Relaxed structures from a DFT study of the fcc Rh(111) / 12.4 S atoms per nm² / fcc Rh(111) junction

They can include metastable forms and reference structures, such as a clean host or a free molecule. Learned potentials proposed many of the starting structures, and made any amorphous part.

The stack (Rh89S7), relaxed in r2SCAN under constraints:
96
Lattice="8.0623 0 0 -4.0312 6.9822 0 0 0 36" pbc="T T F"
Rh 0 1.552 6.5
Rh 2.687 1.552 6.5
Rh 5.375 1.552 6.5
Rh -1.344 3.879 6.5
Rh 1.344 3.879 6.5
Rh 4.031 3.879 6.5
Rh -2.687 6.206 6.5
Rh 0 6.206 6.5
Rh 2.687 6.206 6.5
Rh 1.344 0.776 8.694
Rh 4.031 0.776 8.694
Rh 6.719 0.776 8.694
Rh 0 3.103 8.694
Rh 2.687 3.103 8.694
Rh 5.375 3.103 8.694
Rh -1.344 5.431 8.694
Rh 1.344 5.431 8.694
Rh 4.031 5.431 8.694
Rh 5.372 0.002 10.839
Rh -0.019 4.66 10.844
Rh -1.343 6.981 10.828
Rh 8.057 0.007 10.87
Rh -1.339 2.338 10.861
Rh 1.325 2.324 10.858
Rh 4.025 2.329 10.858
Rh -2.685 4.652 10.865
Rh 2.682 4.653 10.852
Rh 5.371 1.568 12.985
Rh 1.268 3.852 13.045
Rh -2.701 6.176 13.031
Rh 2.7 1.558 13.054
Rh -1.353 3.881 13.149
Rh 4.08 3.876 13.137
Rh 0.046 6.183 13.067
Rh 2.689 6.213 13.078
Rh -0.04 1.548 13.237
S -1.251 6.893 14.7
S 2.628 3.635 14.784
S 7.043 0.374 15.001
Rh 6.16 2.357 15.399
Rh 1.595 1.787 15.576
Rh -2.31 5.088 15.568
Rh 1.593 5.46 15.582
Rh 3.501 0.047 16.786
Rh 3.597 3.594 16.779
Rh 3.996 6.818 16.937
Rh -0.197 3.649 17.024
S 4.846 1.789 17.105
S 0.916 1.823 17.674
S 5.183 4.913 17.72
S 0.951 5.538 17.738
Rh 5.063 1.694 19.346
Rh 2.361 6.328 19.346
Rh 2.371 1.668 19.367
Rh -1.667 3.991 19.385
Rh -0.394 1.633 19.474
Rh 1.027 3.996 19.491
Rh 3.704 3.987 19.495
Rh -3.007 6.342 19.48
Rh -0.324 6.347 19.505
Rh 3.709 2.436 21.635
Rh 2.371 4.776 21.649
Rh 2.357 0.127 21.665
Rh 5.061 0.13 21.658
Rh 7.729 0.121 21.663
Rh 1.022 2.441 21.669
Rh 6.388 2.463 21.654
Rh -0.326 4.775 21.673
Rh 5.059 4.771 21.684
Rh 3.724 0.901 23.848
Rh 2.37 3.226 23.842
Rh 1.026 0.894 23.877
Rh 6.398 0.897 23.852
Rh -0.315 3.219 23.855
Rh 5.055 3.23 23.863
Rh 1.03 5.549 23.858
Rh -1.654 5.554 23.852
Rh 3.713 5.554 23.86
Rh -0.317 1.674 26.025
Rh 2.37 1.674 26.025
Rh 5.058 1.674 26.025
Rh -1.661 4.002 26.025
Rh 1.027 4.002 26.025
Rh 3.714 4.002 26.025
Rh -3.004 6.329 26.025
Rh -0.317 6.329 26.025
Rh 2.37 6.329 26.025
Rh 2.37 0.123 28.219
Rh 5.058 0.123 28.219
Rh 7.745 0.123 28.219
Rh 1.027 2.45 28.219
Rh 3.714 2.45 28.219
Rh 6.402 2.45 28.219
Rh -0.317 4.777 28.219
Rh 2.37 4.777 28.219
Rh 5.058 4.777 28.219

The stack (Rh89S7), relaxed in r2SCAN under constraints:
96
Lattice="8.0623 0 0 -4.0312 6.9822 0 0 0 36" pbc="T T F"
Rh 0 1.552 6.5
Rh 2.687 1.552 6.5
Rh 5.375 1.552 6.5
Rh -1.344 3.879 6.5
Rh 1.344 3.879 6.5
Rh 4.031 3.879 6.5
Rh -2.687 6.206 6.5
Rh 0 6.206 6.5
Rh 2.687 6.206 6.5
Rh 1.344 0.776 8.694
Rh 4.031 0.776 8.694
Rh 6.719 0.776 8.694
Rh 0 3.103 8.694
Rh 2.687 3.103 8.694
Rh 5.375 3.103 8.694
Rh -1.344 5.431 8.694
Rh 1.344 5.431 8.694
Rh 4.031 5.431 8.694
Rh 1.34 2.334 10.847
Rh 6.704 2.332 10.84
Rh -4.027 6.975 10.83
Rh -1.349 6.977 10.845
Rh 4.035 2.335 10.851
Rh -0.002 4.65 10.853
Rh 2.683 4.647 10.873
Rh 5.365 4.671 10.867
Rh 1.336 6.978 10.867
Rh 0.006 1.586 12.992
Rh 2.686 1.562 12.995
Rh -1.411 3.858 13.044
Rh 2.671 6.195 13.035
Rh -2.715 6.213 13.146
Rh -0.018 6.197 13.09
Rh 5.359 1.558 13.155
Rh 1.349 3.882 13.185
Rh 4.039 3.903 13.173
S -0.006 0.167 14.765
S 3.965 0.741 14.799
S -0.11 4.042 14.887
Rh -1.195 2.124 15.382
S 3.865 3.988 15.424
Rh 2.463 2.298 15.636
Rh -1.235 5.868 15.7
Rh 2.523 5.77 15.762
Rh 0.568 0.436 16.929
Rh 4.714 0.851 16.874
Rh 5.39 3.54 16.981
Rh 0.553 4.042 17.016
S 1.703 2.231 17.707
S -2.224 5.571 17.719
S 1.748 6.073 17.807
Rh 3.094 2.221 19.414
Rh 5.716 2.21 19.375
Rh -0.993 4.539 19.356
Rh 4.4 4.522 19.439
Rh 3.065 6.886 19.414
Rh 0.29 2.205 19.46
Rh 1.711 4.532 19.485
Rh -2.325 6.911 19.51
Rh 0.36 6.891 19.484
Rh -1 3.019 21.637
Rh 4.404 2.998 21.63
Rh 3.059 5.327 21.645
Rh 0.355 0.689 21.679
Rh 3.045 0.676 21.677
Rh 5.745 0.681 21.66
Rh 1.707 2.991 21.674
Rh -2.321 5.335 21.675
Rh 0.354 5.323 21.658
Rh 3.057 3.777 23.83
Rh -0.973 6.105 23.848
Rh 1.712 1.45 23.885
Rh 4.404 1.456 23.851
Rh 7.075 1.453 23.851
Rh 0.365 3.77 23.85
Rh 5.74 3.786 23.865
Rh 1.708 6.102 23.852
Rh 4.393 6.107 23.858
Rh 0.365 2.228 26.024
Rh 3.053 2.228 26.024
Rh 5.74 2.228 26.024
Rh -0.978 4.556 26.024
Rh 1.709 4.556 26.024
Rh 4.397 4.556 26.024
Rh -2.322 6.883 26.024
Rh 0.365 6.883 26.024
Rh 3.053 6.883 26.024
Rh 0.365 0.677 28.218
Rh 3.053 0.677 28.218
Rh 5.74 0.677 28.218
Rh -0.978 3.004 28.218
Rh 1.709 3.004 28.218
Rh 4.397 3.004 28.218
Rh -2.322 5.331 28.218
Rh 0.365 5.331 28.218
Rh 3.053 5.331 28.218

The stack (Rh89S7), relaxed in r2SCAN under constraints:
96
Lattice="8.0623 0 0 -4.0312 6.9822 0 0 0 36" pbc="T T F"
Rh 0 1.552 6.5
Rh 2.687 1.552 6.5
Rh 5.375 1.552 6.5
Rh -1.344 3.879 6.5
Rh 1.344 3.879 6.5
Rh 4.031 3.879 6.5
Rh -2.687 6.206 6.5
Rh 0 6.206 6.5
Rh 2.687 6.206 6.5
Rh 1.344 0.776 8.694
Rh 4.031 0.776 8.694
Rh 6.719 0.776 8.694
Rh 0 3.103 8.694
Rh 2.687 3.103 8.694
Rh 5.375 3.103 8.694
Rh -1.344 5.431 8.694
Rh 1.344 5.431 8.694
Rh 4.031 5.431 8.694
Rh -0.002 0.007 10.832
Rh 5.369 0.001 10.839
Rh -1.335 6.98 10.825
Rh -1.344 2.339 10.865
Rh 1.329 2.338 10.853
Rh 4.023 2.331 10.86
Rh 2.687 4.64 10.858
Rh 5.384 4.634 10.861
Rh -0.018 4.658 10.873
Rh 2.687 1.584 13.04
Rh 5.368 1.556 13.025
Rh -2.739 6.178 12.967
Rh 2.672 6.193 13.016
Rh -0.017 1.556 13.129
Rh 1.286 3.863 13.088
Rh -0.002 6.185 13.12
Rh 4.086 3.871 13.211
Rh -1.342 3.863 13.264
S -1.461 6.965 14.643
S 6.858 0.62 14.803
S 2.667 3.74 14.906
Rh -2.577 5.166 15.49
Rh 1.578 5.637 15.462
Rh 1.46 1.942 15.551
Rh 5.542 2.183 15.673
Rh -0.482 3.734 16.107
Rh 3.35 0.267 16.686
Rh 7.513 0.278 16.945
Rh 3.498 3.649 16.988
S 0.359 5.401 17.266
S 4.71 5.477 17.547
S 0.614 2.319 17.648
S 4.742 1.742 17.706
Rh 1.967 3.149 19.334
Rh 0.631 0.825 19.413
Rh 3.311 0.809 19.422
Rh 6.006 0.819 19.353
Rh -0.726 3.157 19.378
Rh -2.058 5.496 19.383
Rh 0.641 5.473 19.415
Rh 3.28 5.468 19.387
Rh 4.669 3.174 19.463
Rh -0.715 1.613 21.616
Rh 1.983 1.603 21.603
Rh 4.67 1.604 21.638
Rh -2.049 3.939 21.614
Rh 0.636 3.924 21.623
Rh 3.307 3.943 21.611
Rh -3.4 6.258 21.626
Rh -0.709 6.257 21.61
Rh 1.976 6.276 21.609
Rh 1.978 0.058 23.801
Rh 4.672 0.063 23.817
Rh 7.363 0.058 23.805
Rh 0.641 2.38 23.812
Rh 3.325 2.386 23.81
Rh 6.019 2.386 23.806
Rh -0.7 4.712 23.808
Rh 1.978 4.713 23.802
Rh 4.669 4.708 23.83
Rh 0.639 0.833 25.979
Rh 3.326 0.833 25.979
Rh 6.014 0.833 25.979
Rh -0.705 3.16 25.979
Rh 1.983 3.16 25.979
Rh 4.67 3.16 25.979
Rh -2.048 5.488 25.979
Rh 0.639 5.488 25.979
Rh 3.326 5.488 25.979
Rh -0.705 1.609 28.174
Rh 1.983 1.609 28.174
Rh 4.67 1.609 28.174
Rh -2.048 3.936 28.174
Rh 0.639 3.936 28.174
Rh 3.326 3.936 28.174
Rh -3.392 6.263 28.174
Rh -0.705 6.263 28.174
Rh 1.983 6.263 28.174

The stack (Rh86S7), relaxed in r2SCAN under constraints:
93
Lattice="8.0623 0 0 -4.0312 6.9822 0 0 0 36" pbc="T T F"
Rh 0 1.552 6.5
Rh 2.687 1.552 6.5
Rh 5.375 1.552 6.5
Rh -1.344 3.879 6.5
Rh 1.344 3.879 6.5
Rh 4.031 3.879 6.5
Rh -2.687 6.206 6.5
Rh 0 6.206 6.5
Rh 2.687 6.206 6.5
Rh 1.344 0.776 8.694
Rh 4.031 0.776 8.694
Rh 6.719 0.776 8.694
Rh 0 3.103 8.694
Rh 2.687 3.103 8.694
Rh 5.375 3.103 8.694
Rh -1.344 5.431 8.694
Rh 1.344 5.431 8.694
Rh 4.031 5.431 8.694
Rh 2.685 0.008 10.827
Rh 5.384 0.003 10.842
Rh 5.371 4.627 10.84
Rh -0.003 4.661 10.842
Rh 8.051 0.009 10.861
Rh 1.34 2.339 10.884
Rh 4.03 2.32 10.86
Rh 6.717 2.329 10.859
Rh 2.673 4.665 10.867
Rh -2.698 6.169 13
Rh 0.013 6.28 13.024
Rh -0.017 1.533 13.136
Rh 2.695 1.605 13.104
Rh 5.403 1.558 13.097
Rh -1.373 3.867 13.064
Rh 1.353 3.908 13.138
Rh 4.019 3.882 13.067
Rh 2.682 6.203 13.097
S 1.47 0.59 14.736
S -0.217 4.912 14.761
S 5.66 1.357 15.313
S 3.763 4.066 15.252
Rh -0.651 2.903 15.638
Rh 7.561 0.188 15.674
Rh 1.852 5.14 15.68
Rh -2.462 5.353 15.678
Rh 3.827 0.07 15.751
Rh 2.154 2.389 15.863
Rh 4.773 2.826 16.793
S 0.774 3.156 17.499
S -1.453 6.337 17.61
Rh 3.03 5.963 17.959
Rh 1.086 0.966 18.263
Rh 0.426 5.212 18.334
Rh 3.926 0.956 18.488
Rh -1.167 2.725 18.479
Rh 2.774 3.328 18.516
Rh -2.765 4.833 18.484
S 6.093 0.694 18.831
Rh -0.02 1.849 20.744
Rh 2.609 1.848 20.703
Rh 5.315 1.897 20.682
Rh -1.385 4.217 20.704
Rh 1.284 4.191 20.702
Rh 3.956 4.184 20.71
Rh -2.756 6.51 20.662
Rh -0.064 6.474 20.74
Rh 2.651 6.5 20.661
Rh -0.065 0.295 22.9
Rh 2.617 0.302 22.889
Rh 5.311 0.302 22.906
Rh -1.408 2.63 22.894
Rh 1.286 2.629 22.902
Rh 3.961 2.627 22.9
Rh -2.747 4.953 22.896
Rh -0.062 4.957 22.903
Rh 2.623 4.958 22.899
Rh 1.28 1.073 25.063
Rh 3.967 1.073 25.063
Rh 6.655 1.073 25.063
Rh -0.064 3.401 25.063
Rh 2.624 3.401 25.063
Rh 5.311 3.401 25.063
Rh -1.408 5.728 25.063
Rh 1.28 5.728 25.063
Rh 3.967 5.728 25.063
Rh -0.064 1.849 27.257
Rh 2.624 1.849 27.257
Rh 5.311 1.849 27.257
Rh -1.408 4.176 27.257
Rh 1.28 4.176 27.257
Rh 3.967 4.176 27.257
Rh -2.751 6.504 27.257
Rh -0.064 6.504 27.257
Rh 2.624 6.504 27.257

The stack (Rh90S7), relaxed in r2SCAN under constraints:
97
Lattice="8.0623 0 0 -4.0312 6.9822 0 0 0 36" pbc="T T F"
Rh 0 1.552 6.5
Rh 2.687 1.552 6.5
Rh 5.375 1.552 6.5
Rh -1.344 3.879 6.5
Rh 1.344 3.879 6.5
Rh 4.031 3.879 6.5
Rh -2.687 6.206 6.5
Rh 0 6.206 6.5
Rh 2.687 6.206 6.5
Rh 1.344 0.776 8.694
Rh 4.031 0.776 8.694
Rh 6.719 0.776 8.694
Rh 0 3.103 8.694
Rh 2.687 3.103 8.694
Rh 5.375 3.103 8.694
Rh -1.344 5.431 8.694
Rh 1.344 5.431 8.694
Rh 4.031 5.431 8.694
Rh 5.365 4.658 10.841
Rh 4.029 6.98 10.842
Rh 2.692 0.008 10.857
Rh 5.376 0.001 10.865
Rh 1.355 2.329 10.868
Rh 4.031 2.334 10.853
Rh 6.714 2.324 10.87
Rh 0.004 4.657 10.867
Rh 2.675 4.659 10.854
Rh -1.377 3.868 13.044
Rh 3.986 3.88 13.031
Rh -2.661 6.225 13.008
Rh 2.69 1.534 13.097
Rh 5.32 1.523 13.098
Rh -0.011 1.559 13.066
Rh 1.295 3.864 13.113
Rh -0.02 6.237 13.075
Rh 2.651 6.185 13.098
S 7.374 0.358 14.886
S 5.157 3.821 14.897
Rh 1.469 0.736 15.276
S 0.803 4.154 15.257
Rh -1.21 5.353 15.274
Rh 2.967 3.044 15.474
Rh 1.353 6.287 15.552
Rh 6.099 1.987 15.823
Rh 0.596 2.734 16.967
Rh 5.009 4.381 17.12
Rh 3.635 6.873 17.131
Rh 3.793 0.848 17.249
S -2.119 6.512 17.183
S 2.849 3.003 17.747
S 1.298 6.095 17.841
S -1.485 2.685 17.946
Rh 1.187 4.169 19.27
Rh -2.813 6.448 19.42
Rh -0.107 1.751 19.529
Rh 5.227 1.79 19.546
Rh 2.538 1.769 19.621
Rh 3.865 4.098 19.558
Rh -1.495 4.175 19.592
Rh -0.153 6.452 19.645
Rh 2.583 6.467 19.616
Rh 1.187 2.601 21.737
Rh 2.522 0.237 21.799
Rh -0.124 0.267 21.775
Rh 5.237 0.258 21.811
Rh 3.889 2.574 21.793
Rh 6.573 2.575 21.788
Rh -0.142 4.902 21.761
Rh 2.537 4.902 21.759
Rh 5.215 4.917 21.754
Rh 1.197 1.03 23.983
Rh 3.877 1.024 23.974
Rh 6.568 1.026 23.966
Rh -0.146 3.353 23.97
Rh 2.532 3.354 23.959
Rh 5.222 3.353 23.96
Rh -1.492 5.67 23.98
Rh 1.194 5.675 23.974
Rh 3.878 5.679 23.964
Rh -0.149 1.801 26.139
Rh 2.539 1.801 26.139
Rh 5.226 1.801 26.139
Rh -1.492 4.128 26.139
Rh 1.195 4.128 26.139
Rh 3.883 4.128 26.139
Rh -2.836 6.455 26.139
Rh -0.149 6.455 26.139
Rh 2.539 6.455 26.139
Rh 2.539 0.249 28.333
Rh 5.226 0.249 28.333
Rh 7.914 0.249 28.333
Rh 1.195 2.576 28.333
Rh 3.883 2.576 28.333
Rh 6.57 2.576 28.333
Rh -0.149 4.904 28.333
Rh 2.539 4.904 28.333
Rh 5.226 4.904 28.333

The stack (Rh89S7), relaxed in r2SCAN under constraints:
96
Lattice="8.0623 0 0 -4.0312 6.9822 0 0 0 36" pbc="T T F"
Rh 0 1.552 6.5
Rh 2.687 1.552 6.5
Rh 5.375 1.552 6.5
Rh -1.344 3.879 6.5
Rh 1.344 3.879 6.5
Rh 4.031 3.879 6.5
Rh -2.687 6.206 6.5
Rh 0 6.206 6.5
Rh 2.687 6.206 6.5
Rh 1.344 0.776 8.694
Rh 4.031 0.776 8.694
Rh 6.719 0.776 8.694
Rh 0 3.103 8.694
Rh 2.687 3.103 8.694
Rh 5.375 3.103 8.694
Rh -1.344 5.431 8.694
Rh 1.344 5.431 8.694
Rh 4.031 5.431 8.694
Rh 1.346 2.337 10.84
Rh 2.688 4.663 10.841
Rh -0.006 0.013 10.851
Rh 2.672 0.01 10.888
Rh 5.363 0.012 10.871
Rh -1.347 2.338 10.853
Rh 4.031 2.33 10.86
Rh -2.675 4.665 10.875
Rh -0.004 4.666 10.854
Rh 0.014 1.591 12.999
Rh 1.373 3.885 13.022
Rh 4.047 3.898 13.009
Rh 2.665 6.192 13.022
Rh 2.688 1.559 13.124
Rh 5.376 1.565 13.098
Rh -1.351 3.892 13.1
Rh -2.776 6.234 13.141
Rh -0.01 6.221 13.097
S -0.654 5.103 15.011
Rh 7.602 0.315 15.189
S 2.418 2.325 15.179
Rh 2.907 4.51 15.232
S 5.757 1.636 15.303
Rh 0.286 2.996 15.504
Rh 2.178 0.008 15.634
Rh 5.571 3.923 15.61
Rh 1.051 6.431 15.637
Rh 3.965 1.985 16.855
Rh 4.099 5.83 17.222
S 1.913 5.904 17.636
S 2.447 0.326 17.844
S 0.547 2.977 17.782
S 5.05 3.806 17.846
Rh 2.286 2.214 19.148
Rh 0.993 4.586 19.308
Rh 5.015 2.182 19.52
Rh -0.41 2.174 19.59
Rh -1.696 4.516 19.585
Rh 3.687 4.52 19.598
Rh -3.049 6.848 19.559
Rh -0.341 6.846 19.625
Rh 2.333 6.927 19.556
Rh 1.011 2.98 21.71
Rh 3.651 2.96 21.724
Rh 2.322 5.297 21.746
Rh -0.335 0.649 21.767
Rh 5.032 0.647 21.766
Rh 2.34 0.665 21.773
Rh -1.702 2.97 21.772
Rh -3.036 5.308 21.779
Rh -0.335 5.291 21.751
Rh -0.343 3.749 23.945
Rh 2.338 3.75 23.92
Rh -1.688 6.076 23.947
Rh 1.007 1.427 23.952
Rh 3.692 1.423 23.955
Rh 6.381 1.431 23.955
Rh 5.019 3.749 23.951
Rh 1 6.081 23.972
Rh 3.685 6.074 23.957
Rh -0.345 2.2 26.118
Rh 2.343 2.2 26.118
Rh 5.03 2.2 26.118
Rh -1.688 4.528 26.118
Rh 0.999 4.528 26.118
Rh 3.687 4.528 26.118
Rh -3.032 6.855 26.118
Rh -0.345 6.855 26.118
Rh 2.343 6.855 26.118
Rh -0.345 0.649 28.312
Rh 2.343 0.649 28.312
Rh 5.03 0.649 28.312
Rh -1.688 2.976 28.312
Rh 0.999 2.976 28.312
Rh 3.687 2.976 28.312
Rh -3.032 5.303 28.312
Rh -0.345 5.303 28.312
Rh 2.343 5.303 28.312

The stack (Rh92S7), relaxed in r2SCAN under constraints:
99
Lattice="8.0623 0 0 -4.0312 6.9822 0 0 0 36" pbc="T T F"
Rh 0 1.552 6.5
Rh 2.687 1.552 6.5
Rh 5.375 1.552 6.5
Rh -1.344 3.879 6.5
Rh 1.344 3.879 6.5
Rh 4.031 3.879 6.5
Rh -2.687 6.206 6.5
Rh 0 6.206 6.5
Rh 2.687 6.206 6.5
Rh 1.344 0.776 8.694
Rh 4.031 0.776 8.694
Rh 6.719 0.776 8.694
Rh 0 3.103 8.694
Rh 2.687 3.103 8.694
Rh 5.375 3.103 8.694
Rh -1.344 5.431 8.694
Rh 1.344 5.431 8.694
Rh 4.031 5.431 8.694
Rh 2.69 0.001 10.856
Rh -1.343 2.328 10.871
Rh 1.346 2.328 10.862
Rh 4.033 2.329 10.861
Rh -2.691 4.659 10.867
Rh 0.004 4.659 10.865
Rh 2.688 4.651 10.87
Rh 1.352 6.981 10.867
Rh 4.027 6.979 10.87
Rh -0.002 1.552 13.067
Rh 2.693 1.552 13.063
Rh 5.38 1.55 13.07
Rh -1.346 3.856 13.068
Rh 1.332 3.88 13.063
Rh 4.043 3.884 13.068
Rh -2.693 6.202 13.058
Rh 0.008 6.201 13.055
Rh 2.688 6.213 13.074
Rh 1.346 0.735 15.229
Rh 4.025 0.734 15.235
Rh 2.679 3.097 15.198
Rh -1.341 5.405 15.235
Rh 6.714 0.785 15.299
Rh 0.011 3.105 15.319
Rh 5.35 3.105 15.319
Rh 1.337 5.469 15.254
Rh 4.028 5.47 15.274
S 1.02 3.099 17.318
S 4.306 3.107 17.31
Rh 2.673 1.528 17.44
Rh 2.669 4.702 17.512
S -1.41 5.416 17.487
S 6.674 0.648 17.564
Rh 0.598 6.545 17.689
Rh -3.33 6.64 17.663
Rh -1.388 2.996 17.877
Rh 4.28 2.648 19.601
Rh 1.183 3.157 19.583
Rh -0.549 1.029 19.747
Rh -0.861 5.008 19.699
S 4.245 0.307 19.883
Rh 2.056 0.561 19.898
Rh 4.463 5.383 19.917
S 2.359 4.907 20.271
S -1.649 2.947 20.363
Rh 0.972 6.09 21.745
Rh 0.949 1.412 22.121
Rh 3.608 1.392 22.056
Rh -0.391 3.733 22.131
Rh 2.302 3.708 22.138
Rh 4.957 3.737 22.094
Rh -1.79 6.05 22.112
Rh 6.349 1.391 22.175
Rh 3.649 6.122 22.224
Rh -0.375 2.181 24.334
Rh 2.306 2.163 24.334
Rh 4.969 2.165 24.317
Rh -1.734 4.496 24.319
Rh 0.961 4.51 24.316
Rh 3.631 4.504 24.343
Rh -3.066 6.838 24.34
Rh -0.382 6.818 24.276
Rh 2.271 6.818 24.329
Rh 2.29 0.62 26.487
Rh 4.978 0.62 26.487
Rh 7.665 0.62 26.487
Rh 0.947 2.947 26.487
Rh 3.634 2.947 26.487
Rh 6.322 2.947 26.487
Rh -0.397 5.275 26.487
Rh 2.29 5.275 26.487
Rh 4.978 5.275 26.487
Rh 0.947 1.396 28.681
Rh 3.634 1.396 28.681
Rh 6.322 1.396 28.681
Rh -0.397 3.723 28.681
Rh 2.29 3.723 28.681
Rh 4.978 3.723 28.681
Rh -1.741 6.05 28.681
Rh 0.947 6.05 28.681
Rh 3.634 6.05 28.681

The stack (Rh86S7), relaxed in r2SCAN under constraints:
93
Lattice="8.0623 0 0 -4.0312 6.9822 0 0 0 36" pbc="T T F"
Rh 0 1.552 6.5
Rh 2.687 1.552 6.5
Rh 5.375 1.552 6.5
Rh -1.344 3.879 6.5
Rh 1.344 3.879 6.5
Rh 4.031 3.879 6.5
Rh -2.687 6.206 6.5
Rh 0 6.206 6.5
Rh 2.687 6.206 6.5
Rh 1.344 0.776 8.694
Rh 4.031 0.776 8.694
Rh 6.719 0.776 8.694
Rh 0 3.103 8.694
Rh 2.687 3.103 8.694
Rh 5.375 3.103 8.694
Rh -1.344 5.431 8.694
Rh 1.344 5.431 8.694
Rh 4.031 5.431 8.694
Rh 1.347 2.306 10.836
Rh 2.68 4.647 10.847
Rh 5.373 4.645 10.846
Rh -1.333 6.977 10.838
Rh 0.005 0.001 10.856
Rh -1.343 2.334 10.859
Rh 4.045 2.335 10.854
Rh -0.007 4.651 10.857
Rh 1.352 6.968 10.854
Rh 2.711 1.542 13.045
Rh 1.3 3.848 13.05
Rh -2.664 6.231 13.042
Rh -0.047 1.528 13.11
Rh 5.379 1.545 13.061
Rh 3.994 3.836 13.112
Rh -0.001 6.204 13.123
Rh 2.706 6.186 13.087
Rh -1.353 3.854 13.163
S 5.229 4.779 14.739
S 1.377 5.36 14.745
S 1.383 1.47 14.87
S 5.502 1.553 15.267
Rh 3.378 2.313 15.708
Rh 0.818 3.484 15.842
Rh 7.525 0.91 15.933
Rh 3.343 5.196 15.865
Rh -2.036 6.538 15.882
Rh -1.876 3.482 16.225
Rh 0.705 6.73 16.351
S 2.257 2.529 17.667
Rh -0.888 5.286 18.093
Rh 0.065 2.491 18.325
Rh 7.03 0.143 18.425
Rh 1.698 0.418 18.394
Rh 4.285 1.858 18.429
Rh 1.946 4.633 18.366
Rh 4.518 4.938 18.407
S 6.035 3.33 18.556
S 0.826 6.655 18.67
Rh 0.279 1.024 20.634
Rh -1.1 3.357 20.634
Rh 0.279 5.692 20.637
Rh 5.646 1.033 20.689
Rh 2.936 1.056 20.708
Rh 1.604 3.348 20.68
Rh 4.271 3.365 20.699
Rh 3.002 5.644 20.662
Rh -2.39 5.731 20.653
Rh 4.315 6.454 22.85
Rh 1.609 1.799 22.862
Rh 4.319 1.8 22.859
Rh 7.002 1.805 22.862
Rh 0.277 4.129 22.868
Rh 2.954 4.124 22.868
Rh 5.662 4.134 22.866
Rh 1.631 6.445 22.868
Rh -1.057 6.451 22.868
Rh 1.63 0.247 25.029
Rh 4.317 0.247 25.029
Rh 7.005 0.247 25.029
Rh 0.286 2.574 25.029
Rh 2.974 2.574 25.029
Rh 5.661 2.574 25.029
Rh -1.058 4.901 25.029
Rh 1.63 4.901 25.029
Rh 4.317 4.901 25.029
Rh 0.286 1.022 27.223
Rh 2.974 1.022 27.223
Rh 5.661 1.022 27.223
Rh -1.058 3.35 27.223
Rh 1.63 3.35 27.223
Rh 4.317 3.35 27.223
Rh -2.401 5.677 27.223
Rh 0.286 5.677 27.223
Rh 2.974 5.677 27.223

The stack (Rh94S7), relaxed in r2SCAN under constraints:
101
Lattice="8.0623 0 0 -4.0312 6.9822 0 0 0 36" pbc="T T F"
Rh 0 1.552 6.5
Rh 2.687 1.552 6.5
Rh 5.375 1.552 6.5
Rh -1.344 3.879 6.5
Rh 1.344 3.879 6.5
Rh 4.031 3.879 6.5
Rh -2.687 6.206 6.5
Rh 0 6.206 6.5
Rh 2.687 6.206 6.5
Rh 1.344 0.776 8.694
Rh 4.031 0.776 8.694
Rh 6.719 0.776 8.694
Rh 0 3.103 8.694
Rh 2.687 3.103 8.694
Rh 5.375 3.103 8.694
Rh -1.344 5.431 8.694
Rh 1.344 5.431 8.694
Rh 4.031 5.431 8.694
Rh 2.682 0.008 10.861
Rh 5.379 0.006 10.854
Rh 8.06 0.001 10.869
Rh -1.342 2.328 10.865
Rh 1.35 2.331 10.878
Rh 4.031 2.332 10.872
Rh -2.69 4.662 10.869
Rh -0.003 4.661 10.865
Rh 2.696 4.66 10.863
Rh -0.002 6.2 13.042
Rh 0.005 1.54 13.057
Rh 5.371 1.549 13.064
Rh 2.683 1.55 13.093
Rh -1.357 3.874 13.052
Rh 1.344 3.87 13.063
Rh 4.026 3.88 13.102
Rh -2.691 6.196 13.06
Rh 2.694 6.192 13.064
Rh 4.048 0.762 15.243
Rh 6.697 0.751 15.213
Rh -0.008 3.059 15.242
Rh -1.299 5.423 15.233
Rh 1.331 5.434 15.175
Rh 1.349 0.788 15.252
Rh 5.354 3.059 15.275
Rh 2.671 3.071 15.384
Rh 4.008 5.411 15.365
S -2.479 5.731 17.085
S -0.58 2.542 17.312
Rh 2.264 5.026 17.529
Rh 5.574 1.409 17.571
S 2.853 2.768 17.606
Rh 0.008 0.254 17.679
Rh 2.913 0.527 17.829
Rh -0.576 4.737 17.881
Rh 4.742 3.908 18.069
S 0.855 6.457 18.421
Rh 1.052 2.617 18.998
S 0.178 0.631 19.953
Rh 3.662 2.086 20.194
Rh 3.444 5.438 20.151
Rh 6.479 1.868 20.45
S 5.213 3.863 20.38
Rh -0.592 4.49 20.574
Rh 0.922 6.736 20.587
Rh -1.865 6.878 20.553
S 1.685 4.027 20.72
Rh 4.909 3.015 22.548
Rh 2.194 2.969 22.624
Rh 0.857 0.65 22.744
Rh 3.551 0.668 22.708
Rh -0.499 2.927 22.735
Rh 6.24 0.63 22.761
Rh 0.847 5.288 22.769
Rh 3.558 5.319 22.772
Rh -1.838 5.353 22.756
Rh -0.48 1.412 24.925
Rh 2.202 1.423 24.92
Rh 4.887 1.422 24.908
Rh -1.839 3.736 24.902
Rh 0.869 3.725 24.913
Rh 3.556 3.729 24.91
Rh -3.173 6.064 24.938
Rh -0.485 6.083 24.929
Rh 2.201 6.059 24.926
Rh 0.861 2.179 27.085
Rh 3.548 2.179 27.085
Rh 6.236 2.179 27.085
Rh -0.483 4.507 27.085
Rh 2.204 4.507 27.085
Rh 4.892 4.507 27.085
Rh -1.827 6.834 27.085
Rh 0.861 6.834 27.085
Rh 3.548 6.834 27.085
Rh 0.861 0.628 29.279
Rh 3.548 0.628 29.279
Rh 6.236 0.628 29.279
Rh -0.483 2.955 29.279
Rh 2.204 2.955 29.279
Rh 4.892 2.955 29.279
Rh -1.827 5.282 29.279
Rh 0.861 5.282 29.279
Rh 3.548 5.282 29.279
